Relaxed point defects in SeS4Zn5 (I-4)

Each is one defect in a periodic cell, named by the atoms that it adds and removes. Nearby atoms may have rearranged, and its site needn't be the most stable one. Unless it was free, the lattice is the bulk crystal's, which may come from another functional.

Zn in place of one Se atom (S20Se4Zn26, charge +3, atomic moments summing to 0.5 μB), relaxed in r2SCAN+rVV10:
50
Lattice="0 8.5723 -5.4225 8.5723 0 -5.4225 -4.2862 -4.2862 -8.1338" pbc="T T T"
S 1.696 3.493 -16.307
Zn 4.298 0.009 -14.918
Zn 0.853 1.683 -14.787
Zn 2.543 5.161 -14.815
S 2.634 0.9 -13.579
S -0.86 2.603 -13.541
Se 4.329 4.271 -13.538
Zn 2.887 -3.588 -12.452
Zn 1.728 -0.725 -12.261
Zn -1.761 0.855 -12.281
Zn 0.043 4.3 -12.198
Zn 3.416 2.544 -12.116
Zn 5.161 6.043 -12.127
Zn 5.38 -2.258 -11.962
S 3.398 -1.744 -10.885
S -3.395 1.701 -10.855
S 5.161 1.664 -10.872
S 1.697 3.416 -10.85
S 6.899 5.128 -10.883
S 3.425 6.86 -10.856
Se -0.019 0.01 -10.837
S -1.676 5.101 -10.85
Zn 6.067 3.368 -9.592
Zn 2.513 5.145 -9.573
Zn 4.347 0.058 -9.453
Zn -2.502 3.391 -9.522
Zn -0.844 -1.767 -9.432
Zn 0.899 1.766 -9.44
Zn 7.58 6.494 -9.242
S -2.578 -0.857 -8.178
S 2.613 0.821 -8.159
S -0.83 2.589 -8.15
S 7.765 2.603 -8.158
Se 4.321 4.291 -8.167
S 0.852 -2.585 -8.122
S 6.012 -0.903 -8.138
S 0.839 5.95 -8.137
Zn 6.62 0.993 -7.094
Zn 2.069 7.503 -7.093
Zn -1.735 0.902 -6.87
Zn 1.77 -0.885 -6.837
Zn 3.327 2.556 -6.829
Zn 0.036 4.235 -6.78
Se -0.004 -0.016 -5.452
S 5.198 1.698 -5.402
S 1.725 3.404 -5.427
Zn 4.155 -0.011 -4.103
Zn 0.883 1.726 -4.066
Zn -0.845 -1.767 -4.048
S 2.562 0.874 -2.692

Zn in place of one Se atom (S20Se4Zn26, charge -3, atomic moments summing to 0.5 μB), relaxed in r2SCAN+rVV10:
50
Lattice="0 8.5723 -5.4225 8.5723 0 -5.4225 -4.2862 -4.2862 -8.1338" pbc="T T T"
Zn 3.749 3.094 -17.39
S 1.654 3.437 -16.227
Zn 2.452 5.188 -14.951
Zn 4.356 -0.143 -14.88
Zn 0.959 1.715 -14.875
S 2.642 0.786 -13.565
Se 4.286 4.31 -13.561
S -0.709 2.494 -13.514
Zn 1.717 -0.927 -12.273
Zn -1.786 0.91 -12.214
Zn 3.429 2.489 -12.203
Zn -0.028 4.247 -12.163
Zn 5.255 6.129 -12.194
Zn 4.906 -3.111 -12.004
S 5.156 1.717 -10.884
S 1.73 3.371 -10.879
S 3.462 6.886 -10.895
S 3.338 -1.682 -10.821
Se -0.035 -0.044 -10.798
S 6.948 5.374 -10.844
S -3.389 1.635 -10.718
S -1.63 5.114 -10.744
Zn 6.118 3.554 -9.716
Zn 4.22 0.025 -9.561
Zn 2.545 5.153 -9.622
Zn -2.466 3.367 -9.491
Zn -0.983 -1.832 -9.388
Zn 0.851 1.759 -9.439
S 5.908 -0.801 -8.259
S 7.663 2.667 -8.256
Se 4.31 4.288 -8.203
S 0.947 5.933 -8.203
S 0.816 -2.598 -8.076
S 2.558 0.883 -8.13
S -0.829 2.572 -8.058
S -2.663 -1.058 -8.011
Zn -1.808 0.768 -6.884
Zn 1.756 -0.871 -6.823
Zn 6.79 0.951 -6.814
Zn -0.037 4.391 -6.769
Zn 3.295 2.614 -6.747
Zn 1.804 7.661 -6.69
S 5.008 1.778 -5.5
Se -0.001 0.007 -5.412
S 1.633 3.482 -5.401
Zn 4.34 0.04 -4.12
Zn 0.891 1.765 -3.963
Zn -0.85 -1.752 -3.945
S 2.653 0.832 -2.777
Zn -0.041 -0.007 -0.354

One interstitial Zn atom (S40Se10Zn51, charge +2), loosely relaxed in r2SCAN+rVV10:
101
Lattice="-8.5723 -8.5723 -5.4225 -12.8585 4.2862 -2.7113 8.5723 0 -10.8451" pbc="T T T"
S -3.436 -6.853 -16.272
S -6.897 -5.136 -16.273
S -10.292 -3.457 -16.308
Zn -9.461 -1.754 -15.061
Zn -11.099 -5.179 -14.987
Zn -2.536 -5.152 -14.98
Zn -5.956 -3.439 -15.049
Zn 0.87 -6.79 -14.88
S -9.442 -6.004 -13.585
S -0.865 -5.975 -13.568
Se -12.885 -4.311 -13.591
S -7.726 -2.585 -13.552
S 0.866 -2.568 -13.571
S -11.161 -0.849 -13.557
S -2.595 -0.844 -13.555
S -5.964 0.891 -13.576
Se -4.289 -4.273 -13.534
Zn -1.79 -7.657 -12.264
Zn -0.119 -4.206 -12.302
Zn 1.754 -0.85 -12.279
Zn -1.766 0.897 -12.263
Zn -8.524 -4.447 -12.2
Zn -17.163 -4.265 -12.18
Zn -12.165 -2.566 -12.152
Zn -9.439 -1.705 -12.225
Zn -6.658 -0.823 -12.248
Zn -5.171 -6.059 -12.143
Zn -3.382 -2.499 -12.141
Zn 5.183 -2.494 -12.15
Zn -5.157 2.553 -12.149
S -15.462 -5.13 -10.85
S 3.439 -1.65 -10.875
Se -0.007 0.005 -10.856
S -3.436 1.702 -10.857
S -6.882 3.459 -10.869
S -3.441 -6.875 -10.841
S -6.857 -5.148 -10.818
S -10.279 -3.404 -10.847
S -1.699 -3.425 -10.825
S -13.766 -1.667 -10.821
S -5.114 -1.692 -10.817
Se -8.555 0.064 -10.826
Zn 2.462 -3.229 -9.555
Zn -11.146 -5.254 -9.476
Zn -2.568 -5.162 -9.545
Zn -14.659 -3.399 -9.542
Zn -6.049 -3.391 -9.535
Zn -12.88 0.019 -9.478
Zn -4.271 0.03 -9.483
Zn 4.276 0.04 -9.5
Zn -7.686 -6.824 -9.419
Zn -0.905 -1.734 -9.429
Zn 0.893 1.75 -9.448
Zn -9.463 -1.722 -9.281
Zn -7.606 1.947 -9.302
S -5.992 -7.715 -8.119
S -9.419 -5.96 -8.133
Se -12.875 -4.257 -8.135
Se -4.302 -4.271 -8.122
S -16.306 -2.575 -8.134
S -7.708 -2.587 -8.118
S 0.823 -2.564 -8.114
S -11.196 -0.82 -8.108
S -2.603 -0.844 -8.13
S -5.977 0.854 -8.124
S 2.587 0.865 -8.135
S -9.446 2.613 -8.125
Zn -15.375 -0.877 -6.863
Zn -10.345 -7.666 -6.835
Zn -17.143 -4.286 -6.812
Zn -8.582 -4.275 -6.758
Zn -6.814 -0.875 -6.813
Zn 1.755 -0.855 -6.827
Zn -10.34 0.913 -6.809
Zn -1.767 0.878 -6.832
Zn -13.752 -6.041 -6.722
Zn -5.189 -6.044 -6.721
Zn -11.975 -2.512 -6.707
Zn -3.402 -2.507 -6.718
Zn -5.19 2.53 -6.705
Se -8.584 -8.552 -5.434
S -6.883 -5.125 -5.423
S -10.274 -3.415 -5.417
S -1.699 -3.411 -5.421
S -13.721 -1.669 -5.427
S -5.135 -1.663 -5.428
Se -8.579 0.011 -5.42
Se -0.008 0.01 -5.419
S -12.013 1.715 -5.424
S -3.438 1.702 -5.44
Zn -6.058 -3.369 -4.164
Zn -12.836 0.017 -4.08
Zn -4.291 0.018 -4.058
Zn -11.098 3.4 -4.112
Zn -9.469 -1.747 -4.011
Zn -0.897 -1.749 -4.002
Zn -7.692 1.777 -4.015
Se -4.274 -4.232 -2.75
S -2.596 -0.831 -2.712
S -5.986 0.881 -2.718
S -9.429 2.593 -2.717

One Se vacancy (S40Se9Zn50, charge +2), relaxed in r2SCAN+rVV10:
99
Lattice="-8.5723 -8.5723 -5.4225 -12.8585 4.2862 -2.7113 8.5723 0 -10.8451" pbc="T T T"
S -6.877 -5.138 -16.261
S -10.248 -3.46 -16.268
S -3.421 -6.887 -16.246
Zn -2.525 -5.131 -14.986
Zn -6.042 -3.395 -14.966
Zn -11.104 -5.167 -14.925
Zn -14.604 -3.41 -14.926
Zn -4.262 -0.038 -14.893
Zn -9.436 -1.754 -14.836
Zn 1.079 -6.447 -14.564
S -9.424 -5.983 -13.559
S -0.878 -5.993 -13.562
Se -4.286 -4.295 -13.558
S -7.715 -2.601 -13.559
S 0.846 -2.609 -13.561
S -11.166 -0.866 -13.568
S -2.586 -0.877 -13.551
S -5.985 0.862 -13.582
Se -12.856 -4.29 -13.53
Zn -6.82 -0.911 -12.254
Zn 1.741 -0.901 -12.263
Zn -1.761 0.843 -12.264
Zn -10.35 0.87 -12.256
Zn -17.117 -4.276 -12.225
Zn -8.57 -4.297 -12.199
Zn -0.017 -4.272 -12.175
Zn -5.176 -6.059 -12.149
Zn -11.965 -2.513 -12.133
Zn -3.404 -2.54 -12.137
Zn 5.125 -2.526 -12.142
Zn -5.371 2.152 -11.84
S -3.428 -6.87 -10.852
S -6.87 -5.139 -10.851
S -15.458 -5.138 -10.837
S -10.253 -3.42 -10.848
S -1.706 -3.439 -10.836
S -13.707 -1.697 -10.841
S -5.138 -1.691 -10.848
S 3.405 -1.706 -10.849
Se -8.569 0.005 -10.847
Se -0.006 -0.005 -10.842
S -3.41 1.7 -10.843
S -6.9 3.455 -10.833
Zn -11.098 -5.146 -9.579
Zn -14.599 -3.404 -9.551
Zn -7.684 -6.821 -9.489
Zn -2.516 -5.179 -9.53
Zn -6.05 -3.399 -9.546
Zn -12.864 0.006 -9.497
Zn -4.281 -0.025 -9.464
Zn 4.241 -0.029 -9.503
Zn -9.454 -1.757 -9.426
Zn -0.893 -1.771 -9.432
Zn -7.718 1.756 -9.394
Zn 0.882 1.759 -9.437
S -5.982 -7.691 -8.137
S -9.395 -5.97 -8.147
Se -12.848 -4.298 -8.128
Se -4.286 -4.283 -8.133
S -16.261 -2.584 -8.137
S -7.715 -2.592 -8.132
S 0.849 -2.597 -8.145
S -11.175 -0.861 -8.144
S -2.588 -0.855 -8.131
S -5.981 0.862 -8.138
S 2.589 0.851 -8.142
S -9.447 2.6 -8.119
Zn -10.696 -7.498 -7.135
Zn 1.769 -0.9 -6.864
Zn -10.34 0.857 -6.856
Zn -17.096 -4.26 -6.794
Zn -8.591 -4.25 -6.774
Zn -15.359 -0.881 -6.832
Zn -6.817 -0.877 -6.843
Zn -1.777 0.893 -6.841
Zn -13.766 -6.044 -6.716
Zn -5.125 -6.043 -6.709
Zn -11.981 -2.519 -6.73
Zn -3.391 -2.523 -6.724
Zn -5.182 2.516 -6.707
Se 0.004 0.001 -5.456
S -6.876 -5.146 -5.449
S -10.271 -3.416 -5.429
S -1.694 -3.429 -5.422
S -13.707 -1.692 -5.418
S -5.145 -1.697 -5.441
Se -8.578 0.008 -5.419
S -12.034 1.684 -5.421
S -3.432 1.694 -5.417
Zn -10.722 3.21 -4.425
Zn -6.044 -3.372 -4.127
Zn -0.878 -1.748 -4.058
Zn -4.313 -0.007 -4.097
Zn -9.452 -1.763 -4.01
Zn -7.657 1.751 -4.003
Se -4.288 -4.293 -2.728
S -2.59 -0.881 -2.72
S -5.974 0.842 -2.699
S -9.43 2.593 -2.685

One Zn vacancy (S40Se10Zn49, charge -2), relaxed in r2SCAN+rVV10:
99
Lattice="-8.5723 -8.5723 -5.4225 -12.8585 4.2862 -2.7113 8.5723 0 -10.8451" pbc="T T T"
Zn -8.64 -4.254 -17.557
S -3.414 -6.871 -16.275
S -6.87 -5.142 -16.273
S -10.333 -3.406 -16.326
Se 0.076 -8.415 -16.153
Zn -11.053 -5.105 -15.029
Zn -6.058 -3.4 -14.963
Zn -2.435 -5.207 -14.925
Zn -9.503 -1.835 -14.929
S -9.43 -5.982 -13.556
S -0.785 -6.022 -13.615
Se -12.861 -4.286 -13.578
Se -4.278 -4.289 -13.575
S -7.727 -2.573 -13.566
S 0.857 -2.603 -13.564
S -11.164 -0.853 -13.573
S -2.596 -0.852 -13.559
S -5.974 0.868 -13.555
Zn -1.739 -7.605 -12.315
Zn -0.032 -4.367 -12.27
Zn -6.802 -0.878 -12.274
Zn 1.757 -0.906 -12.273
Zn -10.344 0.88 -12.283
Zn -1.774 0.908 -12.262
Zn -17.165 -4.274 -12.184
Zn -8.568 -4.276 -12.219
Zn -11.971 -2.522 -12.171
Zn 5.179 -2.53 -12.159
Zn -5.127 2.621 -12.223
Zn -5.164 -6.039 -12.143
Zn -3.395 -2.534 -12.149
S -10.267 -3.429 -10.85
S -1.682 -3.427 -10.851
S -13.715 -1.695 -10.857
S -5.136 -1.688 -10.852
S 3.436 -1.689 -10.853
Se -8.576 0.011 -10.854
S -3.437 1.714 -10.852
S -6.862 3.444 -10.85
S -3.436 -6.888 -10.844
S -15.452 -5.134 -10.845
S -6.878 -5.13 -10.846
Se 0.001 0.01 -10.849
Zn -2.527 -5.167 -9.564
Zn -11.078 -5.172 -9.53
Zn -14.647 -3.381 -9.536
Zn -6.045 -3.39 -9.539
Zn -12.868 -0.004 -9.491
Zn -4.281 0.026 -9.512
Zn 4.314 0.012 -9.501
Zn -7.671 1.785 -9.452
Zn -7.677 -6.795 -9.414
Zn -9.457 -1.758 -9.436
Zn -0.89 -1.763 -9.439
Zn 0.893 1.779 -9.428
S -5.987 -7.717 -8.116
S -9.423 -5.978 -8.127
Se -12.864 -4.281 -8.139
Se -4.285 -4.295 -8.133
S -16.316 -2.592 -8.136
S -7.724 -2.583 -8.142
S 0.854 -2.594 -8.135
S -11.163 -0.846 -8.135
S -2.593 -0.845 -8.139
S -5.978 0.863 -8.136
S 2.603 0.855 -8.134
S -9.423 2.592 -8.138
Zn -10.24 -7.731 -6.769
Zn -15.411 -0.895 -6.834
Zn -6.801 -0.891 -6.841
Zn 1.768 -0.884 -6.836
Zn -10.337 0.897 -6.823
Zn -1.759 0.891 -6.831
Zn -13.732 -6.056 -6.709
Zn -5.259 -6.01 -6.66
Zn -8.5 -4.309 -6.736
Zn -11.96 -2.527 -6.714
Zn -3.414 -2.518 -6.731
Zn -5.165 2.545 -6.73
S -6.929 -5.193 -5.374
S -10.264 -3.434 -5.431
S -1.705 -3.434 -5.429
S -13.718 -1.696 -5.431
S -5.139 -1.685 -5.419
Se -8.568 -0.005 -5.422
Se 0.004 -0.004 -5.413
S -12.005 1.704 -5.42
S -3.43 1.702 -5.42
Zn -6.087 -3.464 -4.194
Zn -12.867 0.006 -4.074
Zn -4.282 0.003 -4.057
Zn -9.458 -1.784 -4.005
Zn -0.897 -1.772 -4.001
Zn -7.702 1.778 -4.003
Zn -11.19 3.447 -4.049
Se -4.307 -4.283 -2.716
S -2.586 -0.841 -2.705
S -5.988 0.856 -2.711
S -9.432 2.605 -2.714
